Relaxed surfaces of CaMgNi3B (P6/mmm)

Miller indices refer to the conventional cell with roughly a = 5.2 Å, c = 7.0 Å. A slab's termination, or an adsorbate's site, needn't be the most stable one. Unless it was free, the lattice is the bulk crystal's, which may come from another functional.

A (0001) slab with Ca2 beyond the crystal's formula (B8Ca10Mg8Ni24), relaxed in r2SCAN+rVV10:
50
Lattice="5.2316 0 0 0 9.0615 0 0 0 28.8379" pbc="T T F"
Mg 0 6.125 7.457
Mg 2.616 7.467 7.457
Ca 0 0.511 7.836
Ca 2.616 4.02 7.836
Ni 2.616 0.036 9.611
Ni 0 4.495 9.611
Ni 1.308 6.796 9.63
Ni 3.924 6.796 9.63
Ni 1.308 2.265 9.691
Ni 3.924 2.265 9.691
B 0 6.018 10.915
B 2.616 7.575 10.915
B 2.616 1.514 10.955
B 0 3.017 10.955
Ca 2.616 4.561 11.043
Ca 0 9.031 11.043
Ni 1.308 6.796 12.243
Ni 3.924 6.796 12.243
Ni 1.308 2.265 12.281
Ni 3.924 2.265 12.281
Ni 0 4.532 12.255
Ni 2.616 9.06 12.255
Ca 0 0 14.419
Mg 2.616 1.51 14.432
Mg 0 3.021 14.432
Ca 2.616 4.531 14.419
Mg 0 6.041 14.406
Mg 2.616 7.552 14.406
Ni 2.616 0.001 16.583
Ni 1.308 2.265 16.595
Ni 3.924 2.265 16.595
Ni 0 4.529 16.583
Ni 1.308 6.796 16.557
Ni 3.924 6.796 16.557
Ca 0 0.03 17.795
Ca 2.616 4.501 17.795
B 2.616 1.487 17.923
B 0 3.044 17.923
B 0 6.044 17.883
B 2.616 7.548 17.883
Ni 1.308 6.796 19.147
Ni 3.924 6.796 19.147
Ni 1.308 2.265 19.208
Ni 3.924 2.265 19.208
Ni 0 4.567 19.227
Ni 2.616 9.026 19.227
Ca 2.616 5.042 21.002
Ca 0 8.55 21.002
Mg 2.616 1.595 21.381
Mg 0 2.936 21.381

A (0001) slab with CaMg2 beyond the crystal's formula (B4Ca5Mg6Ni12), relaxed in r2SCAN+rVV10:
27
Lattice="5.2316 0 0 -2.6158 4.5307 0 0 0 28.8379" pbc="T T F"
Mg 2.616 1.51 7.313
Mg 0 3.02 7.313
Ca 0 0 8.036
Ni 2.616 0 9.613
Ni -1.308 2.265 9.613
Ni 1.308 2.265 9.613
B 2.616 1.51 10.932
B 0 3.02 10.932
Ca 0 0 11.12
Ni 2.616 0 12.254
Ni -1.308 2.265 12.254
Ni 1.308 2.265 12.254
Ca 0 0 14.419
Mg 2.616 1.51 14.419
Mg 0 3.02 14.419
Ni 2.616 0 16.584
Ni -1.308 2.265 16.584
Ni 1.308 2.265 16.584
Ca 0 0 17.718
B 2.616 1.51 17.906
B 0 3.02 17.906
Ni 2.616 0 19.225
Ni -1.308 2.265 19.225
Ni 1.308 2.265 19.225
Ca 0 0 20.802
Mg 2.616 1.51 21.524
Mg 0 3.02 21.524

A (0001) slab with Ca3Mg2 beyond the crystal's formula (B4Ca7Mg6Ni12), relaxed in r2SCAN+rVV10:
29
Lattice="5.2316 0 0 -2.6158 4.5307 0 0 0 35.7469" pbc="T T F"
Ca 0 0 8.368
Mg 2.616 1.51 10.575
Mg 0 3.02 10.575
Ca 0 0 11.69
Ni 2.616 0 13.056
Ni -1.308 2.265 13.056
Ni 1.308 2.265 13.056
B 2.616 1.51 14.362
B 0 3.02 14.362
Ca 0 0 14.652
Ni 2.616 0 15.694
Ni -1.308 2.265 15.694
Ni 1.308 2.265 15.694
Ca 0 0 17.873
Mg 2.616 1.51 17.873
Mg 0 3.02 17.873
Ni 2.616 0 20.052
Ni -1.308 2.265 20.052
Ni 1.308 2.265 20.052
Ca 0 0 21.094
B 2.616 1.51 21.384
B 0 3.02 21.384
Ni 2.616 0 22.691
Ni -1.308 2.265 22.691
Ni 1.308 2.265 22.691
Ca 0 0 24.057
Mg 2.616 1.51 25.171
Mg 0 3.02 25.171
Ca 0 0 27.378

A (0001) slab with Ca4Mg4 beyond the crystal's formula (B8Ca12Mg12Ni24), relaxed in r2SCAN+rVV10:
56
Lattice="5.2316 0 0 0 9.0615 0 0 0 35.7469" pbc="T T F"
Ca 0 0 8.547
Mg 2.616 1.455 10.66
Mg 0 2.947 10.707
Mg 0 6.115 10.707
Mg 2.616 7.606 10.66
Ca 2.616 4.531 11.465
Ca 0 0 11.754
Ni 0 4.531 13.016
Ni 2.616 0 13.099
Ni 1.322 2.279 13.062
Ni 3.909 2.279 13.062
Ni 1.322 6.782 13.062
Ni 3.909 6.782 13.062
B 2.616 1.515 14.388
B 0 3.026 14.357
B 0 6.036 14.357
B 2.616 7.547 14.388
Ca 2.616 4.531 14.567
Ca 0 0 14.682
Ni 2.616 0 15.708
Ni 1.308 2.278 15.699
Ni 3.924 2.278 15.699
Ni 0 4.531 15.685
Ni 1.308 6.784 15.699
Ni 3.924 6.784 15.699
Ca 0 0 17.873
Mg 2.616 1.514 17.873
Mg 0 3.024 17.873
Ca 2.616 4.531 17.873
Mg 0 6.037 17.873
Mg 2.616 7.548 17.873
Ni 2.616 0 20.039
Ni 1.308 2.278 20.048
Ni 3.924 2.278 20.048
Ni 1.308 6.784 20.048
Ni 3.924 6.784 20.048
Ni 0 4.531 20.062
Ca 0 0 21.065
Ca 2.616 4.531 21.18
B 2.616 1.515 21.359
B 0 3.026 21.39
B 0 6.036 21.39
B 2.616 7.547 21.359
Ni 2.616 0 22.648
Ni 1.322 2.279 22.684
Ni 3.909 2.279 22.684
Ni 0 4.531 22.73
Ni 1.322 6.782 22.684
Ni 3.909 6.782 22.684
Ca 0 0 23.993
Ca 2.616 4.531 24.282
Mg 0 2.947 25.04
Mg 0 6.115 25.04
Mg 2.616 1.455 25.087
Mg 2.616 7.606 25.087
Ca 0 0 27.2

A (0001) slab with B2Ca4Ni6 beyond the crystal's formula (B8Ca10Mg6Ni24), relaxed in r2SCAN+rVV10:
48
Lattice="5.2316 0 0 0 9.0615 0 0 0 28.8379" pbc="T T F"
Mg 2.616 7.517 7.532
Ca 0 0.513 7.867
Ca 2.616 4.203 7.94
Ni 2.616 0.043 9.608
Ni 0 4.5 9.638
Ni 1.296 6.768 9.613
Ni 3.936 6.768 9.613
Ni 1.311 2.29 9.685
Ni 3.921 2.29 9.685
B 2.616 1.524 10.946
B 0 6.012 10.904
B 2.616 7.557 10.886
B 0 3.022 10.954
Ca 0 9.039 11.05
Ca 2.616 4.55 11.103
Ni 1.308 6.801 12.23
Ni 3.924 6.801 12.23
Ni 2.616 9.053 12.242
Ni 1.307 2.261 12.283
Ni 3.924 2.261 12.283
Ni 0 4.534 12.27
Ca 0 0 14.419
Mg 2.616 1.511 14.438
Mg 0 3.017 14.434
Ca 2.616 4.531 14.419
Mg 0 6.044 14.403
Mg 2.616 7.551 14.4
Ni 2.616 0.008 16.596
Ni 1.308 2.261 16.608
Ni 3.924 2.261 16.608
Ni 0 4.527 16.568
Ni 1.307 6.801 16.555
Ni 3.924 6.801 16.555
Ca 2.616 4.511 17.735
Ca 0 0.022 17.788
B 0 3.05 17.934
B 0 6.04 17.884
B 2.616 7.538 17.891
B 2.616 1.505 17.952
Ni 1.296 2.293 19.225
Ni 3.936 2.293 19.225
Ni 0 4.562 19.2
Ni 1.311 6.772 19.153
Ni 3.921 6.772 19.153
Ni 2.616 9.018 19.23
Ca 2.616 4.859 20.898
Ca 0 8.548 20.971
Mg 2.616 1.545 21.306
